Relaxed structures: amorphous Si32Sb30Te38

A learned potential made each cell by melting and quenching, and DFT then relaxed it at 0 K.

A cell of the glass, with its volume free (30 Sb, 32 Si and 38 Te atoms), relaxed in r2SCAN+rVV10:
100
Lattice="14.6824 0 0 0 14.6824 0 0 0 14.6824" pbc="T T T"
Si 7.124 6.736 0.124
Sb 9.953 10.453 0.209
Te 13.355 11.967 0.308
Sb 13.606 0.201 0.425
Si 8.372 13.892 0.49
Te 4.502 12.81 0.712
Te 13.249 3.373 0.842
Si 10.871 6.528 0.986
Te 6.215 4.641 1.203
Sb 3.119 2.117 1.409
Si 6.558 8.693 1.37
Te 14.574 8.06 1.49
Te 7.713 1.302 1.731
Sb 1.5 14.416 1.696
Te 4.135 8.273 1.79
Si 9.324 12.313 1.904
Si 10.663 8.622 1.966
Te 12.06 0.533 2.82
Sb 10.802 4.69 2.796
Si 12.949 11.551 2.752
Si 12.749 9.228 2.853
Te 1.918 10.778 2.956
Sb 5.108 0.761 3.177
Si 11.112 12.906 3.301
Te 2.307 5.491 3.408
Sb 5.121 6.023 3.419
Te 7.268 11.908 3.405
Si 7.405 9.39 3.466
Sb 13.652 5.287 3.619
Si 9.439 8.446 3.915
Si 0.093 12.056 4.098
Te 8.837 6.048 4.392
Sb 0.435 14.613 4.369
Te 5.388 3.059 4.929
Sb 8.112 0.115 4.997
Sb 2.513 3.164 5.006
Sb 3.822 11.351 5.027
Si 12.911 8.957 5.198
Te 13.655 3.009 5.372
Te 3.051 14.08 5.425
Si 10.271 13.227 5.481
Te 9.463 2.556 5.611
Te 6.226 8.745 5.579
Si 10.65 9.091 5.798
Te 13.973 6.856 6.002
Sb 14.236 10.934 6.411
Te 1.956 9.382 6.581
Si 10.104 11.193 6.654
Te 11.86 14.392 6.985
Sb 7.633 10.784 7.338
Sb 2.501 4.53 7.543
Te 6.959 0.333 7.699
Si 10.177 7.909 7.776
Si 8.654 2.16 7.951
Sb 14.3 3.917 7.964
Te 10.756 5.447 8.036
Te 4.728 12.19 7.998
Te 14.626 1.093 8.541
Sb 11.701 11.644 8.745
Te 3.158 2.09 8.83
Si 8.184 8.71 8.841
Te 5.765 7.72 8.864
Te 12.153 8.754 9.097
Si 2.314 10.127 9.056
Sb 2.11 12.699 9.107
Te 7.466 4.195 9.157
Si 4.622 9.981 9.312
Sb 10.51 1.739 9.764
Sb 8.145 12.717 9.987
Sb 5.642 2.107 10.186
Si 10.891 5.644 10.618
Te 1.283 8.681 10.846
Si 9.444 3.864 10.933
Si 8.842 9.144 11.048
Sb 13.649 0.696 11.199
Te 14.357 12.607 11.309
Sb 8.478 0.531 11.433
Sb 2.13 4.071 11.362
Te 13.101 4.497 11.393
Sb 10.217 11.344 11.356
Si 5.026 10.42 11.56
Sb 3.372 14.493 11.683
Sb 5.879 12.813 11.783
Si 10.204 7.426 12.024
Te 4.725 3.629 12.417
Si 6.899 9.261 12.378
Te 5.928 6.943 12.59
Te 1.157 1.697 12.725
Te 12.368 8.58 12.728
Sb 2.812 9.895 12.927
Sb 1.792 12.656 13.311
Te 8.98 3.786 13.404
Te 10.217 14.509 13.537
Te 1.71 5.592 13.748
Si 13.922 5.054 13.812
Si 9.291 6.285 13.954
Sb 4.742 0.805 14.098
Si 6.703 12.462 14.251
Si 7.369 10.2 14.469
Si 12.885 6.972 14.608

A cell of the glass, with its volume free (30 Sb, 32 Si and 38 Te atoms), relaxed in r2SCAN+rVV10:
100
Lattice="14.7633 0 0 0 14.7633 0 0 0 14.7633" pbc="T T T"
Te 0.136 6.691 0.154
Sb 4.943 14.486 0.237
Te 1.019 2.571 0.303
Te 11.943 11.027 0.626
Sb 9.201 10.292 0.716
Te 1.375 10.352 0.686
Sb 11.859 4.617 0.832
Si 6.467 12.434 0.825
Sb 4.645 6.771 0.918
Te 5.458 10.113 1.077
Si 11.024 13.282 1.234
Sb 3.803 3.937 1.507
Te 13.036 14.752 1.642
Te 10.743 6.985 1.724
Te 2.57 14.178 1.835
Te 6.82 0.781 2.113
Te 9.931 2.794 2.05
Sb 2.107 7.667 2.081
Te 6.671 4.295 2.384
Sb 14.309 4.624 2.528
Si 2.447 11.761 2.54
Si 7.384 13.166 2.83
Si 11.703 1.417 3.239
Si 9.699 13.152 3.226
Si 4.52 10.892 3.339
Te 7.787 8.414 3.69
Te 13.479 8.812 3.689
Te 2.397 5.21 3.796
Sb 5.584 6.498 3.753
Sb 4.063 1.415 3.951
Si 13.265 6.356 4.241
Sb 10.756 5.648 4.303
Te 0.652 12.097 4.352
Si 5.955 12.376 4.504
Si 10.15 0.267 4.555
Te 13.118 2.903 4.647
Te 10.662 11.198 4.566
Sb 8.454 2.228 4.711
Sb 1.378 1.208 5.15
Te 3.904 9.207 5.08
Si 4.401 13.952 5.324
Sb 4.995 3.438 5.854
Si 2.118 13.547 5.88
Sb 9.562 7.669 5.951
Sb 0.308 8.938 6.001
Sb 6.636 8.899 6.345
Te 14.553 6.186 6.414
Si 7.15 11.488 6.372
Sb 10.212 3.616 6.529
Te 13.106 14.017 6.459
Si 9.463 12.116 6.636
Si 10.581 14.254 6.711
Te 2.407 3.168 7.089
Te 8.123 5.545 7.117
Sb 6.713 1.723 7.417
Si 5.218 14.357 7.454
Te 13.188 10.114 7.905
Si 1.641 13.355 8.196
Si 6.16 12.388 8.287
Te 13.667 3.272 8.393
Te 10.125 0.988 8.615
Te 2.05 10.936 8.892
Te 4.797 8.587 8.98
Si 3.5 14.526 8.986
Sb 10.201 11.617 9.117
Si 3.167 2.005 9.242
Sb 14.002 13.874 9.199
Te 8.972 9.109 9.436
Si 4.547 11.083 9.479
Te 11.693 6.639 9.642
Sb 5.488 3.079 9.667
Si 13.474 8.493 9.837
Te 0.775 6.951 10.016
Sb 7.947 13.317 9.993
Si 13.715 5.147 10.082
Si 14.368 1.592 10.159
Te 7.287 5.991 10.834
Si 1.695 2.258 11.01
Si 5.846 8.026 11.244
Si 4.222 14.187 11.166
Sb 6.178 1.106 11.647
Si 7.669 9.468 11.6
Sb 2.629 4.65 11.8
Si 7.225 11.727 11.945
Te 13.252 9.874 11.956
Sb 4.594 11.736 12.016
Te 12.776 1.794 12.126
Si 13.467 4.225 12.253
Sb 1.241 10.738 12.287
Te 0.221 13.379 12.361
Te 9.348 3.392 12.607
Te 3.869 7.938 12.731
Sb 2.396 0.427 12.768
Sb 11.235 5.506 12.894
Sb 4.754 3.159 13.3
Sb 7.106 5.031 13.483
Si 0.689 4.53 13.59
Te 8.79 8.296 13.555
Si 8.174 12.239 14.02
Te 9.712 14.222 14.005

A cell of the glass, with its volume free (30 Sb, 32 Si and 38 Te atoms), relaxed in r2SCAN+rVV10:
100
Lattice="14.7539 0 0 0 14.7539 0 0 0 14.7539" pbc="T T T"
Te 14.609 11.56 0.463
Si 8.287 11.731 0.537
Sb 4.207 2.833 0.721
Si 8 0.634 0.908
Sb 7.307 9.333 0.915
Te 13.28 3.997 1.019
Sb 10.61 0.163 1.118
Sb 6.418 4.644 1.083
Si 6.779 13.373 1.218
Te 3.077 14.24 1.226
Si 0.953 4.798 1.374
Si 12.388 6.303 1.821
Te 1.108 7.263 2.066
Sb 2.434 11.646 2.147
Te 10.266 12.216 2.119
Te 7.888 2.614 2.549
Te 9.976 6.001 2.541
Te 14.221 0.69 2.591
Te 5.94 6.488 3.154
Si 6.279 13.332 3.494
Te 1.89 3.998 3.605
Te 12.273 9.239 3.73
Sb 5.15 0.97 3.844
Te 8.05 9.602 3.869
Sb 13.784 6.814 3.963
Si 10.025 8.073 4.063
Si 0.93 1.707 4.274
Te 4.846 11.46 4.288
Te 10.222 0.463 4.371
Sb 8.694 12.791 4.589
Sb 13.166 13.197 4.608
Te 2.68 14.646 4.857
Te 0.552 11.304 5.27
Te 5.909 4.9 5.463
Te 12.243 3.322 5.659
Te 2.563 7.335 5.871
Si 14.348 2.034 6.246
Te 6.55 1.292 6.329
Te 9.673 6.932 6.277
Sb 11.369 11.836 6.673
Si 13.771 14.588 6.759
Te 2.787 3.405 6.988
Sb 10.279 1.595 7.058
Si 4.657 6.449 7.063
Si 13.727 10.922 7.215
Sb 13.442 8.366 7.443
Te 5.72 8.65 7.641
Sb 4.302 0.377 7.783
Si 1.251 8.13 7.881
Sb 7.857 13.058 7.887
Sb 5.076 12.342 8.1
Sb 1.204 13.93 8.055
Si 0.626 2.919 8.183
Sb 12.03 5.14 8.223
Sb 11.725 14.18 8.331
Sb 8.308 8.123 8.599
Si 4.085 4.78 8.657
Te 2.294 10.199 8.87
Te 8.129 4.543 9.012
Si 0.269 11.72 9.033
Si 14.412 4.808 9.217
Te 8.953 10.787 9.288
Si 1.079 6.617 9.635
Si 0.736 1.153 9.73
Te 11.304 2.827 9.672
Si 5.855 3.65 9.671
Si 5.688 1.327 9.769
Sb 8.158 0.428 9.915
Sb 12.762 9.085 10.21
Si 2.859 5.458 10.536
Te 11.139 6.807 10.662
Te 4.604 11.746 10.895
Sb 13.348 1.301 11.291
Te 13.836 12.173 11.251
Si 2.188 1.591 11.548
Te 0.306 8.079 11.525
Si 4.449 1.002 11.734
Sb 14.151 4.06 11.68
Sb 4.749 6.77 11.731
Sb 8.356 5.137 11.833
Si 5.866 4.389 11.891
Si 1.981 3.898 12.093
Si 7.537 14.144 12.217
Si 5.26 13.668 12.366
Te 7.3 9.249 12.539
Sb 9.059 12.053 12.782
Te 9.526 2.905 13.052
Sb 12.033 5.499 13.102
Sb 1.26 12.612 13.097
Si 5.476 2.485 13.228
Te 11.191 13.976 13.283
Te 0.735 0.721 13.478
Si 7.57 1.376 13.508
Te 11.453 9.775 13.854
Sb 9.277 7.974 14.08
Si 2.546 4.501 14.333
Te 3.544 6.834 14.266
Sb 13.278 7.713 14.493
Si 4.892 13.072 14.62
Te 4.039 10.683 14.716

A cell of the glass, with its volume free (30 Sb, 32 Si and 38 Te atoms), relaxed in r2SCAN+rVV10:
100
Lattice="14.8448 0 0 0 14.8448 0 0 0 14.8448" pbc="T T T"
Si 9.853 7.763 0.07
Te 10.007 5.253 0.185
Si 0.23 13.94 0.282
Si 13.713 7.151 0.424
Si 7.362 9.916 0.398
Te 0.59 1.554 0.645
Si 12.712 13.771 0.611
Sb 4.017 14.474 0.64
Sb 7.32 4.687 0.853
Te 4.947 9.424 1.039
Te 0.826 8.636 1.07
Te 11.707 1.185 1.288
Sb 4.382 2.294 1.797
Te 4.033 5.973 1.82
Te 9.013 9.057 2.131
Sb 1.942 13.089 2.124
Sb 6.046 13.061 2.096
Te 12.102 12.068 2.342
Sb 8.053 0.306 2.435
Te 12.581 6.236 2.504
Si 1.068 0.572 2.94
Te 0.694 4.004 3.485
Si 1.096 7.889 3.484
Si 6.167 1.727 3.628
Si 2.526 2.238 3.621
Sb 7.661 5.858 3.562
Sb 14.544 11.344 3.6
Si 2.293 5.907 3.655
Si 5.343 6.961 3.787
Sb 5.373 9.564 3.846
Si 13.781 7.514 4.362
Te 13.941 0.506 4.573
Sb 2.546 9.756 4.667
Si 6.622 3.753 4.779
Te 12.594 9.683 4.942
Te 4.165 13.23 5.223
Te 8.439 12.284 5.314
Si 3.833 6.173 5.397
Si 5.192 0.686 5.546
Si 0.032 13.19 5.521
Te 9.795 1.252 5.643
Si 3.409 2.213 5.743
Sb 9.808 7.299 5.794
Te 12.052 4.055 5.957
Si 4.678 4.143 6.179
Si 8.276 3.207 6.333
Si 13.276 6.265 6.348
Si 2.073 13.656 6.655
Si 9.826 4.905 6.787
Sb 7.271 8.037 6.87
Te 3.196 8.134 6.877
Si 8.555 14.249 6.89
Si 2.165 1.069 7.324
Sb 13.177 12.407 7.284
Si 6.514 0.414 7.515
Te 0.447 5.599 7.632
Sb 11.901 8.062 7.718
Sb 7.632 10.86 7.658
Sb 14.609 1.802 8.019
Si 7.158 2.555 8.305
Sb 0.106 10.38 8.414
Sb 4.989 3.988 8.791
Si 9.33 5.17 9.045
Te 10.065 11.092 9.042
Te 4.667 11.62 8.977
Si 9.583 13.598 8.951
Sb 1.946 12.572 9.06
Si 3.256 1.917 9.237
Sb 7.147 6.529 9.248
Si 5.716 13.958 9.312
Sb 13.905 14.182 9.422
Te 11.298 0.468 9.67
Sb 13.624 4.687 10.018
Sb 2.676 6.006 10.113
Te 11.219 6.498 10.115
Te 8.766 2.956 10.229
Te 1.082 2.565 10.527
Sb 4.345 8.313 10.476
Te 13.154 10.76 10.616
Te 7.822 13.98 10.74
Te 4.165 0.255 10.93
Te 0.056 6.914 11.394
Te 2.044 9.625 12.026
Sb 5.645 11.738 12.333
Te 5.144 3.505 12.529
Si 3.455 5.364 12.508
Te 1.065 13.44 12.77
Te 12.783 3.908 12.882
Sb 6.961 5.716 12.962
Sb 14.35 11.059 13.098
Sb 4.75 7.498 13.171
Te 8.257 8.774 13.162
Te 11.569 13.343 13.252
Sb 10.451 1.154 13.649
Si 14.45 5.597 13.598
Sb 3.259 11.493 13.827
Te 12.048 8.523 13.921
Te 1.805 4.526 14.195
Te 7.73 1.22 14.592
Te 7.472 12.383 14.558

A cell of the glass, with its volume free (30 Sb, 32 Si and 38 Te atoms), relaxed in r2SCAN+rVV10:
100
Lattice="14.696 0 0 0 14.696 0 0 0 14.696" pbc="T T T"
Si 5.572 4.833 0.111
Sb 10.262 13.579 0.189
Sb 11.399 7.156 0.262
Sb 5.718 9.053 0.296
Sb 3.953 13.716 0.462
Te 14.649 13.563 0.749
Te 3.946 3.098 0.983
Si 8.19 9.763 1.071
Te 8.118 1.939 1.44
Si 13.353 0.845 1.539
Te 0.504 9.632 1.459
Sb 9.197 5.817 1.577
Te 5.421 6.663 1.848
Sb 8.104 12.285 1.806
Sb 12.617 10.601 2.024
Te 0.035 5.869 2.096
Te 10.958 3.772 2.487
Si 11.402 8.363 2.597
Te 0.709 1.876 2.704
Si 9.174 8.987 3.069
Te 5.4 11.033 3.433
Si 12.875 5.052 3.535
Te 11.91 0.45 3.63
Sb 5.591 0.582 3.552
Sb 6.06 3.431 3.766
Si 0.896 9.28 3.921
Sb 2.05 5.437 4.207
Te 3.209 8.154 4.26
Sb 8.113 7.015 4.414
Si 12.179 7.059 4.384
Sb 1.304 11.751 4.575
Si 13.912 1.633 4.715
Sb 9.505 10.987 4.726
Te 13.072 11.699 4.772
Te 3.347 0.457 5.168
Te 7.815 14.308 5.236
Si 14.068 8.09 5.335
Te 8.36 3.335 5.378
Si 6.886 10.794 5.43
Te 13.31 3.839 5.733
Si 10.321 7.119 5.808
Te 4.471 4.419 6.001
Si 10.577 9.331 6.531
Si 12.913 9.762 6.555
Te 0.119 0.287 6.701
Sb 0.862 6.423 6.726
Sb 6.982 8.523 6.655
Si 2.599 8.433 6.851
Sb 10.345 13.491 6.879
Si 7.727 1.483 6.973
Si 3.827 2.138 6.993
Sb 6.05 12.469 7.246
Sb 2.012 10.995 7.255
Te 9.721 5.476 7.645
Si 8.886 9.657 8.09
Si 1.889 1.436 8.212
Si 14.254 10.798 8.205
Si 5.779 1.834 8.344
Te 9.771 1.136 8.424
Sb 4.637 8.002 8.499
Sb 8.56 12.187 8.683
Te 12.994 7.199 8.904
Te 13.112 13.033 8.856
Sb 2.846 13.856 9.033
Te 5.31 10.605 9.379
Te 6.562 4.004 9.484
Sb 2.667 4.792 9.478
Te 13.317 3.037 9.595
Si 10.618 6.711 9.63
Si 1.096 2.756 9.99
Sb 5.292 0.083 10.257
Te 9.06 8.545 10.347
Te 2.33 8.798 10.32
Te 11.63 11.138 10.351
Sb 14.422 10.553 10.82
Si 4.594 4.058 11.095
Si 1.581 6.524 11.068
Si 13.95 6.607 11.158
Sb 1.242 13.711 11.441
Te 10.419 5.063 11.541
Si 12.893 4.571 11.593
Si 4.11 1.846 11.853
Te 8.203 1.267 12.035
Sb 9.402 13.359 12.096
Te 12.512 0.179 12.202
Sb 1.58 1.754 12.342
Te 6.307 7.617 12.547
Te 6.981 11.87 12.536
Si 4.696 5.691 12.84
Te 13.562 8.443 12.785
Te 3.084 12.181 12.964
Te 2.291 6.153 13.462
Sb 12.676 12.462 13.74
Te 13.626 3.937 13.881
Si 4.751 1.313 14.046
Te 9.962 9.411 13.988
Si 7.007 0.739 14.197
Sb 8.044 4.086 14.272
Sb 11.665 1.851 14.398
Si 6.534 13.181 14.633

A cell of the glass, with its volume free (30 Sb, 32 Si and 38 Te atoms), relaxed in r2SCAN+rVV10:
100
Lattice="14.7395 0 0 0 14.7395 0 0 0 14.7395" pbc="T T T"
Te 7.416 5.837 0.153
Sb 12.912 1.379 0.327
Te 4.451 1.918 0.44
Sb 7.824 12.122 0.357
Si 9.251 4.175 0.806
Sb 0.41 14.582 1.239
Sb 3.918 8.008 1.256
Sb 9.933 8.257 1.283
Te 10.387 12.553 1.399
Te 13.824 12.143 1.596
Te 1.439 6.639 1.686
Sb 2.343 10.366 1.861
Te 8.222 2.147 1.952
Si 2.271 4.272 2.084
Te 11.289 4.999 2.104
Te 6.523 10.165 2.184
Te 4.798 13.793 2.333
Sb 4.884 4.32 2.557
Si 4.452 11.372 3.085
Sb 10.157 10.489 3.287
Te 0.854 3.04 3.779
Te 13.355 7.838 3.848
Te 4.311 7.101 3.907
Te 11.58 0.824 4.006
Si 9.512 2.254 4.138
Sb 14.475 12.072 4.304
Si 10.352 4.441 4.387
Sb 0.979 9.42 4.362
Si 4.831 0.382 4.561
Te 8.396 6.086 4.563
Si 4.658 2.781 4.699
Sb 8.189 12.753 4.674
Si 11.982 11.648 4.828
Sb 6.307 8.884 5.157
Si 10.648 13.581 5.312
Te 2.597 14.207 5.375
Te 4.279 10.845 5.565
Si 2.548 3.121 5.675
Si 8.106 1.837 5.973
Te 12.214 4.52 6.099
Si 12.861 7.038 6.217
Sb 10.647 8.414 6.209
Si 6.316 3.322 6.331
Sb 6.628 14.482 6.354
Te 2.304 5.473 6.489
Si 7.194 5.459 6.769
Sb 8.389 10.946 6.972
Si 2.233 1.268 7.101
Te 12.228 10.576 7.109
Te 5.615 7.326 7.461
Te 14.525 1.021 7.697
Sb 11.189 14.27 7.752
Sb 9.847 2.157 7.877
Si 14.498 7.065 7.946
Te 1.384 9.121 7.882
Te 5.953 11.316 8.423
Si 5.683 2.707 8.532
Sb 9.002 5.307 8.729
Te 9.308 8.115 8.695
Sb 8.784 13.224 8.74
Sb 3.911 0.815 9.021
Si 2.935 5.472 8.966
Si 2.407 7.665 9.696
Te 7.712 1.773 9.813
Sb 0.907 4.064 9.849
Si 4.999 4.574 9.798
Si 13.44 7.651 9.905
Te 13.999 12.61 10.074
Si 14.314 0.364 10.178
Te 3.047 12.25 10.425
Te 12.046 5.679 10.658
Sb 7.008 6.016 10.736
Te 12.086 9.692 10.745
Si 2.562 2.23 10.763
Te 12.161 1.497 10.871
Sb 7.142 10.564 10.925
Te 4.389 8.422 11.093
Sb 9.717 12.014 11.146
Si 0.647 7.564 11.233
Si 4.2 3.518 11.726
Sb 5.524 12.796 11.765
Si 1.004 1.009 11.963
Si 0.99 5.439 12.085
Sb 10.652 7.699 12.121
Si 3.039 10.314 12.088
Sb 6.105 2.132 12.802
Si 7.556 4.373 12.782
Sb 13.527 12.527 12.825
Si 12.055 0.011 12.945
Te 9.48 14.34 12.937
Te 0.874 9.394 12.989
Te 10 3.692 13.171
Sb 3.227 5.23 13.407
Sb 1.405 13.628 13.431
Si 0.206 2.391 13.725
Te 13.929 4.682 13.674
Te 4.464 11.249 13.939
Te 8.425 9.589 13.961
Te 12.243 8.088 14.474
Si 2.239 3.192 14.738
